Relaxed surfaces of Hf2ZrGe2 (P4/mbm)

Miller indices refer to the conventional cell with roughly a = 7.1 Å, c = 7.5 Å. A slab's termination, or an adsorbate's site, needn't be the most stable one. Unless it was free, the lattice is the bulk crystal's, which may come from another functional.

A (212) slab with Ge8Zr10 beyond the crystal's formula (Ge40Hf32Zr26), relaxed in r2SCAN:
98
Lattice="10.3238 0 0 -4.9383 15.1829 0 0 0 25.5254" pbc="T T F"
Ge 8.613 0.661 7.528
Ge 7.342 4.442 7.545
Ge 0.977 8.269 7.547
Ge -0.277 12.005 7.546
Zr 1.053 0.314 7.663
Zr 3.735 7.925 7.653
Ge 2.114 2.889 7.914
Ge 4.793 10.497 7.895
Zr 4.501 4.263 8.026
Zr -1.378 6.809 8.007
Zr -3.121 11.877 8.035
Zr 1.307 14.39 7.98
Hf 1.71 5.616 8.079
Ge 6.105 6.576 8.146
Hf 4.383 13.202 8.051
Ge -1.519 14.17 8.16
Zr -0.668 3.206 8.417
Hf 2.016 10.794 8.444
Hf 6.827 2.223 9.097
Hf -0.773 9.825 9.151
Hf 3.741 1.17 9.781
Zr 6.437 8.769 9.789
Ge 0.949 1.587 10.084
Ge -0.23 5.335 10.064
Ge 3.628 9.173 10.08
Ge 2.456 12.925 10.053
Zr 8.936 0.14 10.335
Hf 4.214 6.403 10.282
Hf 1.301 7.729 10.329
Hf -3.358 14.017 10.333
Zr 7.257 5.165 10.399
Hf -0.371 12.753 10.377
Ge 4.938 3.678 10.592
Ge -2.682 11.283 10.603
Ge 1.145 15.165 10.631
Hf 2.101 4.05 10.714
Ge -1.534 7.576 10.656
Zr 4.801 11.643 10.726
Hf -0.859 3.091 11.626
Hf 1.769 10.659 11.573
Zr 6.466 2.067 12.376
Ge 3.621 2.393 12.448
Ge 2.422 6.186 12.418
Hf -1.169 9.657 12.377
Ge 5.132 13.788 12.436
Ge 6.332 9.988 12.475
Hf 1.296 0.971 12.708
Zr 3.99 8.555 12.71
Hf -0.711 14.879 12.726
Hf -0.401 6.035 12.818
Hf 6.992 7.311 12.799
Zr 2.29 13.634 12.816
Ge 8.796 0.821 13.107
Ge 7.597 4.614 13.077
Zr 4.753 4.939 13.15
Ge 1.148 8.402 13.09
Ge -0.052 12.201 13.05
Hf -2.875 12.533 13.148
Hf 1.754 3.916 13.899
Hf 4.511 11.53 13.952
Hf 9.118 2.957 14.811
Zr 1.48 10.547 14.8
Ge 6.28 3.328 14.933
Ge 5.135 7.025 14.895
Ge -1.362 10.906 14.922
Ge -2.509 14.614 14.87
Zr 3.962 1.841 15.127
Hf 6.651 9.436 15.149
Hf 7.005 0.604 15.243
Zr 2.282 6.867 15.19
Hf -0.686 8.173 15.192
Hf 4.979 14.461 15.196
Ge -0.054 5.42 15.441
Ge 2.652 13.017 15.446
Ge 1.125 1.671 15.462
Ge 3.824 9.265 15.473
Hf 7.477 5.837 15.744
Zr -0.157 13.42 15.736
Hf 4.391 4.784 16.428
Hf -3.271 12.364 16.374
Zr 1.562 3.801 17.108
Hf 4.264 11.396 17.081
Ge 5.113 0.43 17.379
Hf 9.508 1.39 17.447
Ge -2.525 8.02 17.366
Zr 2.272 0.198 17.519
Zr 6.717 2.744 17.5
Zr 4.973 7.8 17.546
Hf 1.897 8.988 17.475
Zr -0.922 10.312 17.491
Ge -1.219 4.118 17.612
Ge 1.487 11.692 17.631
Zr -0.159 6.693 17.863
Zr 2.545 14.265 17.873
Ge 3.876 2.565 17.98
Ge 2.605 6.346 17.998
Ge 6.557 10.184 17.979
Ge 5.303 13.921 17.979

A (212) slab with Ge14Zr19 beyond the crystal's formula (Ge40Hf26Zr32), relaxed in r2SCAN:
98
Lattice="10.3238 0 0 -4.9383 15.1829 0 0 0 25.5254" pbc="T T F"
Ge 8.601 0.687 7.526
Ge 7.341 4.441 7.549
Ge 0.964 8.271 7.535
Ge -0.305 12.03 7.545
Zr 1.032 0.303 7.674
Zr 3.718 7.904 7.656
Ge 2.125 2.847 7.941
Ge 4.819 10.446 7.932
Zr 4.501 4.248 8.04
Zr 1.666 5.591 7.999
Zr -1.387 6.812 8.007
Zr 4.339 13.184 7.966
Zr 1.298 14.41 7.984
Ge 6.092 6.57 8.148
Zr -3.13 11.873 8.053
Ge -1.535 14.173 8.161
Zr -0.668 3.203 8.425
Zr 2.013 10.804 8.406
Hf 6.828 2.227 9.108
Hf -0.773 9.83 9.149
Hf 3.746 1.167 9.782
Zr 6.443 8.763 9.789
Ge 0.948 1.583 10.091
Ge -0.228 5.337 10.062
Ge 3.625 9.172 10.077
Ge 2.456 12.932 10.05
Zr 8.937 0.138 10.329
Hf 4.229 6.407 10.298
Hf 1.301 7.722 10.316
Zr 7.258 5.164 10.401
Hf -0.373 12.756 10.378
Hf -3.346 14.022 10.354
Ge 4.937 3.682 10.601
Ge -2.683 11.286 10.611
Ge 1.148 15.163 10.637
Hf 2.1 4.052 10.708
Ge -1.53 7.574 10.655
Zr 4.798 11.648 10.72
Hf -0.858 3.092 11.626
Hf 1.771 10.663 11.569
Zr 6.465 2.066 12.376
Ge 3.618 2.394 12.447
Ge 2.421 6.186 12.415
Hf -1.167 9.657 12.372
Ge 5.13 13.786 12.439
Ge 6.33 9.99 12.475
Hf 1.294 0.972 12.714
Zr 3.989 8.559 12.711
Hf -0.713 14.878 12.728
Hf -0.399 6.035 12.811
Hf 6.993 7.311 12.797
Zr 2.291 13.631 12.814
Ge 8.797 0.82 13.11
Ge 7.6 4.613 13.078
Zr 4.753 4.94 13.149
Ge 1.15 8.403 13.086
Ge -0.05 12.2 13.051
Hf -2.877 12.532 13.154
Hf 1.752 3.914 13.9
Hf 4.509 11.527 13.956
Hf 9.118 2.954 14.817
Zr 1.482 10.542 14.805
Ge 6.281 3.325 14.925
Ge 5.132 7.026 14.888
Ge -1.361 10.904 14.914
Ge -2.514 14.615 14.87
Zr 3.961 1.843 15.125
Hf 6.654 9.434 15.147
Hf 6.989 0.6 15.227
Zr 2.281 6.869 15.196
Hf -0.698 8.168 15.172
Hf 4.979 14.467 15.21
Ge -0.053 5.424 15.434
Ge 2.655 13.018 15.449
Ge 1.123 1.67 15.464
Ge 3.824 9.258 15.475
Hf 7.472 5.839 15.743
Zr -0.163 13.427 15.736
Hf 4.39 4.78 16.417
Hf -3.27 12.359 16.376
Zr 1.562 3.803 17.1
Zr 4.267 11.385 17.119
Ge 5.126 0.437 17.377
Ge -2.509 8.017 17.364
Zr 2.281 0.194 17.518
Zr 9.552 1.416 17.526
Zr 6.717 2.759 17.485
Zr 4.983 7.78 17.541
Zr -0.914 10.316 17.473
Ge -1.231 4.16 17.584
Zr 1.941 9.005 17.56
Ge 1.461 11.744 17.594
Zr -0.138 6.703 17.851
Zr 2.562 14.286 17.869
Ge 3.877 2.565 17.977
Ge 2.617 6.32 17.999
Ge 6.585 10.159 17.98
Ge 5.317 13.919 17.99

A (212) slab with Ge8Zr10 beyond the crystal's formula (Ge40Hf32Zr26), relaxed in r2SCAN:
98
Lattice="10.3238 0 0 -4.9383 15.1829 0 0 0 25.5254" pbc="T T F"
Ge 8.613 0.662 7.529
Ge 7.317 4.422 7.542
Ge 0.971 8.242 7.542
Ge -0.303 12.027 7.542
Zr 1.054 0.321 7.665
Zr 3.74 7.902 7.652
Ge 2.143 2.895 7.9
Ge 4.808 10.483 7.902
Zr -1.384 6.794 8.003
Zr -3.128 11.885 8.037
Hf 4.386 13.203 8.049
Zr 1.306 14.396 7.98
Hf 4.498 4.28 8.074
Hf 1.709 5.605 8.077
Ge 6.109 6.573 8.154
Ge -1.523 14.178 8.161
Zr -0.664 3.204 8.412
Zr 2.014 10.8 8.4
Hf 6.826 2.219 9.102
Hf -0.775 9.825 9.143
Hf 3.742 1.177 9.777
Zr 6.439 8.768 9.793
Ge 0.949 1.587 10.084
Ge -0.231 5.331 10.062
Ge 3.625 9.175 10.072
Ge 2.455 12.926 10.051
Zr 8.937 0.139 10.338
Hf 4.212 6.404 10.286
Hf 1.298 7.726 10.326
Hf -3.359 14.019 10.337
Zr 7.257 5.164 10.398
Hf -0.375 12.755 10.375
Ge 4.941 3.678 10.603
Ge -2.682 11.283 10.603
Ge 1.144 15.163 10.632
Hf 2.103 4.048 10.713
Ge -1.533 7.575 10.652
Zr 4.8 11.643 10.726
Hf -0.862 3.09 11.625
Hf 1.77 10.661 11.571
Zr 6.467 2.064 12.374
Ge 3.619 2.391 12.45
Ge 2.421 6.186 12.418
Hf -1.167 9.657 12.373
Ge 5.131 13.786 12.439
Ge 6.332 9.989 12.477
Hf 1.295 0.97 12.709
Zr 3.991 8.558 12.708
Hf -0.714 14.877 12.725
Hf -0.4 6.036 12.817
Hf 6.995 7.312 12.8
Zr 2.289 13.631 12.817
Ge -0.052 12.2 13.048
Ge 8.798 0.82 13.108
Ge 7.599 4.615 13.076
Ge 1.149 8.403 13.086
Zr 4.752 4.942 13.151
Hf -2.877 12.533 13.153
Hf 1.756 3.917 13.901
Hf 4.51 11.529 13.954
Hf 9.116 2.958 14.812
Zr 1.48 10.546 14.8
Ge 6.277 3.328 14.922
Ge 5.136 7.027 14.893
Ge -1.361 10.906 14.922
Ge -2.511 14.615 14.873
Zr 3.961 1.843 15.127
Hf 7.006 0.603 15.239
Zr 2.282 6.867 15.188
Hf -0.684 8.171 15.188
Hf 6.655 9.434 15.15
Hf 4.982 14.464 15.199
Ge -0.055 5.419 15.441
Ge 1.125 1.676 15.464
Ge 3.825 9.263 15.474
Ge 2.655 13.015 15.453
Hf 7.477 5.83 15.748
Zr -0.159 13.421 15.732
Hf 4.393 4.788 16.423
Hf -3.269 12.365 16.383
Zr 1.559 3.802 17.113
Zr 4.266 11.389 17.126
Ge 5.11 0.433 17.372
Hf 9.509 1.402 17.449
Ge -2.521 8.012 17.364
Zr 2.279 0.213 17.523
Hf 6.721 2.726 17.451
Zr 4.974 7.794 17.546
Hf 1.894 8.987 17.476
Zr -0.916 10.305 17.488
Ge -1.248 4.112 17.626
Ge 1.472 11.707 17.623
Zr -0.159 6.686 17.86
Zr 2.54 14.287 17.874
Ge 3.901 2.585 17.984
Ge 2.605 6.345 17.996
Ge 6.583 10.163 17.983
Ge 5.309 13.947 17.983

A (212) slab with Ge4Zr beyond the crystal's formula (Ge42Hf38Zr20), relaxed in r2SCAN:
100
Lattice="10.3238 0 0 -4.9383 15.1829 0 0 0 27.0596" pbc="T T F"
Ge 4.72 1.519 8.007
Ge 8.61 0.635 8.312
Ge 7.385 4.447 8.32
Ge 1.012 8.263 8.298
Ge -0.268 12.03 8.284
Zr 1.04 0.323 8.43
Hf 3.745 7.919 8.47
Ge 2.17 2.887 8.634
Ge 4.801 10.49 8.638
Hf 1.26 14.438 8.735
Hf 4.552 4.24 8.81
Hf 1.732 5.614 8.828
Zr -1.355 6.811 8.751
Zr -3.118 11.874 8.792
Hf 4.384 13.201 8.791
Ge 6.115 6.58 8.876
Ge -1.542 14.181 8.985
Zr -0.631 3.199 9.16
Hf 2.025 10.798 9.191
Hf 6.756 2.193 9.808
Hf -0.754 9.845 9.912
Zr 6.448 8.771 10.54
Hf 3.722 1.158 10.72
Ge -0.208 5.329 10.808
Ge 2.452 12.93 10.8
Ge 0.951 1.578 10.864
Ge 3.633 9.182 10.853
Hf 4.23 6.402 11.044
Zr 8.943 0.136 11.108
Zr 7.267 5.161 11.127
Hf 1.312 7.728 11.085
Hf -0.385 12.771 11.15
Hf -3.361 14.017 11.116
Ge 4.939 3.681 11.377
Ge -1.523 7.578 11.398
Ge -2.684 11.288 11.369
Ge 1.155 15.155 11.423
Hf 2.114 4.043 11.478
Zr 4.796 11.648 11.486
Hf 1.756 10.664 12.322
Hf -0.842 3.091 12.389
Zr 6.456 2.063 13.149
Hf -1.167 9.663 13.13
Ge 2.427 6.18 13.181
Ge 6.333 9.988 13.234
Ge 5.129 13.783 13.21
Ge 3.614 2.4 13.269
Hf 1.291 0.963 13.497
Hf 6.98 7.306 13.523
Zr 3.986 8.56 13.485
Hf -0.7 14.884 13.536
Hf -0.396 6.043 13.563
Zr 2.294 13.629 13.575
Ge 7.604 4.606 13.791
Ge 1.151 8.407 13.849
Ge -0.053 12.202 13.825
Ge 8.791 0.826 13.879
Zr 4.762 4.944 13.911
Hf -2.876 12.527 13.93
Hf 1.737 3.916 14.671
Hf 4.524 11.526 14.737
Hf 9.104 2.963 15.582
Ge 5.126 7.034 15.637
Zr 1.485 10.541 15.574
Ge 6.279 3.325 15.682
Ge -1.36 10.902 15.691
Ge -2.521 14.612 15.662
Zr 3.951 1.846 15.932
Hf -0.683 8.173 15.944
Hf 6.665 9.418 15.91
Hf 6.988 0.604 16.015
Zr 2.275 6.871 15.952
Hf 4.968 14.461 15.974
Ge -0.056 5.429 16.196
Ge 2.647 13.008 16.207
Ge 1.103 1.677 16.251
Hf 7.497 5.848 16.34
Ge 3.828 9.26 16.26
Zr -0.168 13.419 16.52
Hf -3.29 12.345 17.148
Hf 4.463 4.813 17.252
Zr 1.526 3.807 17.9
Hf 4.255 11.392 17.869
Ge -2.502 8.008 18.075
Ge 5.103 0.426 18.183
Hf 9.487 1.393 18.232
Zr 2.249 0.195 18.308
Hf 6.666 2.766 18.25
Hf 5.02 7.751 18.324
Hf 1.896 8.989 18.269
Zr -0.925 10.316 18.268
Ge -1.275 4.119 18.426
Ge 1.479 11.7 18.422
Zr -0.146 6.684 18.63
Hf 2.535 14.27 18.589
Ge 3.834 2.559 18.739
Ge 2.608 6.372 18.748
Ge 6.548 10.159 18.776
Ge 5.268 13.926 18.761
Ge 6.498 5.487 19.052

A (212) slab with Ge2Zr beyond the crystal's formula (Ge40Hf38Zr20), relaxed in r2SCAN:
98
Lattice="10.3238 0 0 -4.9383 15.1829 0 0 0 25.5254" pbc="T T F"
Ge 8.581 0.64 7.527
Ge 7.311 4.431 7.542
Ge 0.994 8.262 7.545
Ge -0.268 12.022 7.541
Zr 1.045 0.316 7.659
Hf 3.731 7.906 7.718
Ge 2.133 2.898 7.893
Ge 4.793 10.481 7.877
Zr -1.381 6.808 8.003
Zr -3.119 11.876 8.027
Hf 4.379 13.192 8.048
Hf 1.307 14.378 8.029
Hf 4.483 4.304 8.07
Hf 1.704 5.614 8.075
Ge 6.104 6.587 8.143
Ge -1.512 14.175 8.141
Zr -0.677 3.201 8.411
Hf 2.023 10.796 8.438
Hf 6.814 2.218 9.087
Hf -0.766 9.829 9.146
Hf 3.74 1.175 9.76
Zr 6.437 8.771 9.79
Ge 0.946 1.587 10.078
Ge -0.233 5.332 10.059
Ge 3.625 9.178 10.093
Ge 2.46 12.918 10.059
Zr 8.936 0.136 10.337
Hf 4.215 6.405 10.297
Hf 1.3 7.727 10.333
Hf -3.36 14.016 10.322
Zr 7.255 5.169 10.397
Hf -0.374 12.754 10.38
Ge 4.939 3.677 10.596
Ge -2.681 11.282 10.597
Ge 1.143 15.169 10.639
Hf 2.099 4.048 10.713
Ge -1.532 7.578 10.653
Zr 4.803 11.639 10.722
Hf -0.859 3.092 11.627
Hf 1.765 10.659 11.574
Zr 6.467 2.069 12.373
Ge 3.619 2.39 12.448
Ge 2.419 6.185 12.421
Hf -1.17 9.658 12.378
Ge 5.135 13.785 12.431
Ge 6.333 9.987 12.474
Hf 1.296 0.97 12.704
Zr 3.988 8.556 12.714
Hf -0.711 14.878 12.727
Hf -0.401 6.037 12.821
Hf 6.991 7.311 12.799
Zr 2.292 13.633 12.811
Ge 8.799 0.822 13.104
Ge 7.599 4.617 13.077
Ge 1.145 8.404 13.094
Ge -0.053 12.202 13.052
Hf -2.874 12.532 13.147
Zr 4.752 4.937 13.152
Hf 1.753 3.915 13.899
Hf 4.515 11.53 13.952
Hf 9.119 2.958 14.813
Zr 1.477 10.55 14.804
Ge 6.28 3.329 14.93
Ge 5.137 7.021 14.886
Ge -1.363 10.907 14.928
Ge -2.511 14.612 14.873
Zr 3.964 1.838 15.128
Hf 6.654 9.436 15.145
Hf 7.004 0.602 15.229
Zr 2.282 6.87 15.189
Hf -0.684 8.174 15.203
Hf 4.98 14.463 15.192
Ge -0.051 5.42 15.447
Ge 2.655 13.011 15.432
Ge 1.128 1.674 15.466
Ge 3.82 9.272 15.466
Zr -0.157 13.418 15.735
Hf 7.478 5.832 15.766
Hf 4.404 4.789 16.439
Hf -3.278 12.36 16.379
Zr 1.572 3.806 17.115
Hf 4.257 11.394 17.088
Ge 5.114 0.419 17.382
Ge -2.532 8.015 17.384
Zr 2.276 0.199 17.523
Hf 9.515 1.393 17.45
Hf 6.736 2.703 17.455
Hf 4.973 7.812 17.496
Hf 1.901 8.997 17.478
Zr -0.925 10.314 17.498
Ge -1.239 4.109 17.632
Ge 1.487 11.709 17.648
Hf 2.549 14.284 17.808
Zr -0.15 6.691 17.867
Ge 3.907 2.576 17.983
Ge 2.637 6.367 17.999
Ge 6.548 10.168 17.984
Ge 5.286 13.928 17.98

A (212) slab with Ge6Zr beyond the crystal's formula (Ge44Hf38Zr20), relaxed in r2SCAN:
102
Lattice="10.3238 0 0 -4.9383 15.1829 0 0 0 27.1927" pbc="T T F"
Ge 2.165 0.683 8.036
Ge 4.748 8.224 8.07
Ge 4.733 3.588 8.375
Ge -1.704 7.354 8.373
Ge -2.945 11.167 8.372
Ge 1.021 14.977 8.38
Zr 1.042 7.039 8.487
Hf 3.724 14.636 8.541
Ge -0.548 2.001 8.698
Ge 2.158 9.61 8.707
Zr 1.877 3.364 8.823
Hf -0.992 4.727 8.834
Hf 6.233 5.973 8.796
Zr -1.396 13.572 8.763
Hf 4.546 10.941 8.867
Hf 1.743 12.336 8.875
Ge 3.411 5.719 9.023
Ge -4.237 13.302 8.992
Zr -0.638 9.904 9.228
Hf 6.996 2.319 9.261
Hf 4.128 1.356 9.93
Hf 6.767 8.922 9.879
Zr 1.045 0.294 10.749
Hf 3.726 7.879 10.776
Ge 8.576 0.705 10.938
Ge 7.413 4.457 10.855
Ge 0.954 8.295 10.927
Ge -0.213 12.05 10.852
Hf 4.234 13.121 11.129
Hf 4.569 4.298 11.192
Hf 1.598 5.553 11.179
Zr -1.373 6.849 11.163
Zr -3.065 11.888 11.196
Hf 1.321 14.439 11.152
Ge 2.256 2.828 11.442
Ge 4.937 10.402 11.443
Ge 6.098 6.688 11.477
Hf 2.107 10.765 11.543
Ge -1.513 14.282 11.479
Zr -0.58 3.177 11.552
Hf 6.713 2.198 12.394
Hf -0.851 9.808 12.442
Hf 3.762 1.191 13.2
Zr 6.457 8.783 13.206
Ge 0.943 1.53 13.337
Ge -0.251 5.312 13.272
Ge 3.615 9.117 13.33
Ge 2.423 12.895 13.254
Zr 8.919 0.089 13.571
Zr 7.238 5.166 13.622
Hf 4.227 6.41 13.575
Hf 1.289 7.681 13.569
Hf -0.394 12.756 13.624
Hf -3.333 14.028 13.617
Ge 4.89 3.725 13.855
Ge -1.528 7.542 13.938
Ge -2.72 11.321 13.863
Ge 1.145 15.126 13.921
Hf 2.071 4.064 13.992
Zr 4.761 11.655 13.987
Hf -0.88 3.057 14.799
Hf 1.745 10.63 14.75
Zr 6.413 2.078 15.641
Hf -1.213 9.672 15.649
Ge 2.407 6.156 15.714
Ge 6.282 10.036 15.75
Ge 5.12 13.75 15.716
Ge 3.577 2.427 15.75
Hf 1.264 0.957 16.001
Hf -0.426 5.999 16.041
Zr 3.96 8.55 15.997
Zr 2.267 13.589 16.03
Hf -0.704 14.885 16.014
Hf 6.985 7.317 16.064
Ge 8.744 0.798 16.338
Ge 7.58 4.55 16.255
Ge 1.108 8.388 16.341
Ge -0.06 12.143 16.266
Zr 4.788 4.961 16.444
Hf -2.832 12.559 16.417
Hf 1.705 3.899 17.263
Hf 4.452 11.516 17.313
Hf 9.161 2.936 17.932
Zr 1.533 10.534 17.965
Ge 5.131 7.136 18.201
Ge -2.516 14.719 18.169
Hf -0.849 8.102 18.318
Hf 6.672 9.497 18.325
Hf 6.825 0.528 18.358
Zr 3.955 1.891 18.37
Zr 2.291 6.866 18.429
Hf 4.985 14.465 18.397
Ge 6.381 3.254 18.495
Ge -1.263 10.828 18.486
Hf 7.494 5.802 18.652
Zr -0.148 13.399 18.706
Ge 1.1 1.667 18.818
Ge -0.127 5.461 18.813
Ge 3.84 9.271 18.821
Ge 2.598 13.083 18.819
Ge -3.853 12.214 19.123
Ge 3.668 4.572 19.157

A (212) slab with Ge4Hf4 beyond the crystal's formula (Ge40Hf40Zr18), relaxed in r2SCAN:
98
Lattice="10.3238 0 0 -4.9383 15.1829 0 0 0 25.5254" pbc="T T F"
Ge 8.587 0.664 7.535
Ge 7.337 4.411 7.546
Ge 0.996 8.261 7.544
Ge -0.267 12.025 7.539
Zr 1.045 0.325 7.662
Hf 3.736 7.907 7.714
Ge 2.117 2.909 7.887
Ge 4.792 10.487 7.873
Zr -1.379 6.801 8.001
Zr -3.12 11.879 8.026
Hf 4.382 13.202 8.048
Hf 1.308 14.387 8.031
Hf 4.487 4.296 8.067
Hf 1.703 5.614 8.077
Ge 6.108 6.579 8.142
Ge -1.51 14.177 8.14
Hf 2.024 10.799 8.436
Hf -0.676 3.191 8.453
Hf 6.816 2.218 9.094
Hf -0.765 9.83 9.142
Hf 3.738 1.177 9.759
Zr 6.437 8.769 9.787
Ge 0.948 1.585 10.085
Ge -0.232 5.329 10.058
Ge 3.625 9.179 10.091
Ge 2.461 12.922 10.058
Zr 8.938 0.139 10.341
Hf 4.216 6.403 10.291
Hf 1.3 7.726 10.331
Hf -3.358 14.016 10.325
Zr 7.258 5.167 10.398
Hf -0.372 12.755 10.379
Ge 4.939 3.678 10.595
Ge -1.532 7.579 10.649
Ge -2.68 11.282 10.596
Ge 1.141 15.169 10.641
Hf 2.1 4.047 10.712
Zr 4.803 11.641 10.72
Hf -0.86 3.09 11.627
Hf 1.767 10.66 11.574
Zr 6.464 2.068 12.378
Ge 3.618 2.39 12.447
Ge 2.421 6.185 12.417
Hf -1.17 9.658 12.377
Ge 5.135 13.785 12.433
Ge 6.333 9.988 12.473
Hf 1.294 0.969 12.707
Zr 3.989 8.557 12.713
Hf -0.713 14.878 12.727
Hf -0.4 6.038 12.818
Hf 6.994 7.312 12.798
Zr 2.291 13.632 12.812
Ge 8.797 0.822 13.108
Ge 7.6 4.617 13.078
Zr 4.755 4.938 13.147
Ge 1.145 8.405 13.093
Ge -0.053 12.202 13.052
Hf -2.874 12.532 13.148
Hf 1.755 3.916 13.899
Hf 4.513 11.529 13.951
Hf 9.118 2.959 14.813
Zr 1.477 10.548 14.805
Ge 6.279 3.329 14.93
Ge 5.139 7.021 14.884
Ge -1.364 10.908 14.929
Ge -2.512 14.611 14.876
Zr 3.961 1.84 15.127
Hf 6.653 9.435 15.146
Hf 7.002 0.604 15.235
Zr 2.281 6.867 15.184
Hf -0.686 8.173 15.201
Hf 4.98 14.464 15.194
Ge -0.053 5.421 15.441
Ge 2.655 13.011 15.434
Ge 1.127 1.677 15.467
Ge 3.819 9.268 15.467
Zr -0.157 13.42 15.738
Hf 7.48 5.829 15.766
Hf 4.403 4.789 16.432
Hf -3.278 12.36 16.383
Hf 1.57 3.815 17.072
Hf 4.256 11.391 17.089
Ge 5.11 0.427 17.384
Hf 9.515 1.393 17.448
Ge -2.533 8.012 17.385
Zr 2.274 0.205 17.524
Hf 6.731 2.711 17.459
Hf 4.972 7.803 17.495
Hf 1.898 8.988 17.477
Zr -0.924 10.311 17.499
Ge -1.223 4.098 17.638
Ge 1.489 11.702 17.652
Hf 2.544 14.282 17.811
Zr -0.151 6.681 17.863
Ge 3.881 2.595 17.979
Ge 2.631 6.343 17.99
Ge 6.547 10.164 17.986
Ge 5.284 13.928 17.982

A (212) slab with Ge4Hf4 beyond the crystal's formula (Ge40Hf40Zr18), relaxed in r2SCAN:
98
Lattice="10.3238 0 0 -4.9383 15.1829 0 0 0 25.5254" pbc="T T F"
Ge 8.581 0.638 7.531
Ge 7.311 4.43 7.541
Ge 0.997 8.263 7.544
Ge -0.291 12.008 7.536
Zr 1.051 0.302 7.661
Hf 3.738 7.916 7.717
Ge 2.131 2.896 7.893
Ge 4.824 10.49 7.869
Zr -1.379 6.806 8
Hf 4.382 13.19 8.046
Hf 1.303 14.371 8.027
Hf 4.483 4.301 8.071
Hf 1.708 5.616 8.076
Ge 6.105 6.587 8.142
Hf -3.125 11.898 8.074
Ge -1.507 14.174 8.148
Zr -0.677 3.199 8.409
Hf 2.026 10.799 8.432
Hf 6.814 2.217 9.086
Hf -0.767 9.828 9.147
Hf 3.741 1.176 9.763
Zr 6.437 8.775 9.786
Ge 0.946 1.587 10.077
Ge -0.233 5.331 10.056
Ge 3.625 9.18 10.091
Ge 2.461 12.918 10.057
Zr 8.935 0.138 10.338
Hf 4.214 6.405 10.294
Hf 1.3 7.725 10.334
Hf -3.359 14.016 10.328
Zr 7.255 5.168 10.396
Hf -0.373 12.754 10.379
Ge 4.939 3.677 10.596
Ge -1.533 7.576 10.65
Ge -2.677 11.282 10.607
Ge 1.143 15.168 10.638
Hf 2.1 4.048 10.712
Zr 4.806 11.64 10.722
Hf -0.858 3.092 11.626
Hf 1.763 10.659 11.571
Zr 6.466 2.069 12.374
Ge 3.619 2.39 12.449
Ge 2.42 6.184 12.42
Hf -1.169 9.654 12.375
Ge 5.134 13.786 12.432
Ge 6.331 9.986 12.475
Hf 1.295 0.972 12.706
Zr 3.987 8.557 12.713
Hf -0.71 14.879 12.729
Hf -0.401 6.035 12.82
Hf 6.99 7.31 12.796
Zr 2.293 13.633 12.812
Ge 8.798 0.822 13.105
Ge 7.599 4.616 13.076
Ge 1.147 8.403 13.093
Ge -0.051 12.204 13.05
Zr 4.752 4.938 13.152
Hf -2.875 12.535 13.15
Hf 1.753 3.915 13.899
Hf 4.517 11.531 13.955
Hf 9.118 2.959 14.813
Zr 1.474 10.55 14.804
Ge 6.279 3.329 14.929
Ge 5.137 7.021 14.887
Ge -1.367 10.908 14.918
Ge -2.511 14.613 14.876
Zr 3.963 1.839 15.13
Hf 6.653 9.436 15.146
Hf 7.004 0.602 15.232
Zr 2.283 6.869 15.187
Hf -0.685 8.173 15.198
Hf 4.98 14.464 15.192
Ge -0.051 5.42 15.449
Ge 2.655 13.01 15.434
Ge 1.127 1.675 15.469
Ge 3.819 9.272 15.468
Zr -0.157 13.414 15.739
Hf 7.478 5.83 15.763
Hf 4.404 4.79 16.439
Hf -3.276 12.362 16.379
Zr 1.572 3.808 17.117
Hf 4.254 11.39 17.094
Ge 5.113 0.419 17.383
Hf 9.511 1.39 17.45
Ge -2.537 8.015 17.378
Zr 2.274 0.2 17.526
Hf 6.735 2.705 17.455
Hf 4.977 7.818 17.498
Hf 1.899 9 17.48
Hf -0.919 10.291 17.451
Ge -1.236 4.11 17.632
Ge 1.456 11.699 17.657
Hf 2.542 14.274 17.808
Zr -0.156 6.704 17.864
Ge 3.908 2.577 17.985
Ge 2.637 6.369 17.995
Ge 6.571 10.182 17.989
Ge 5.283 13.926 17.981
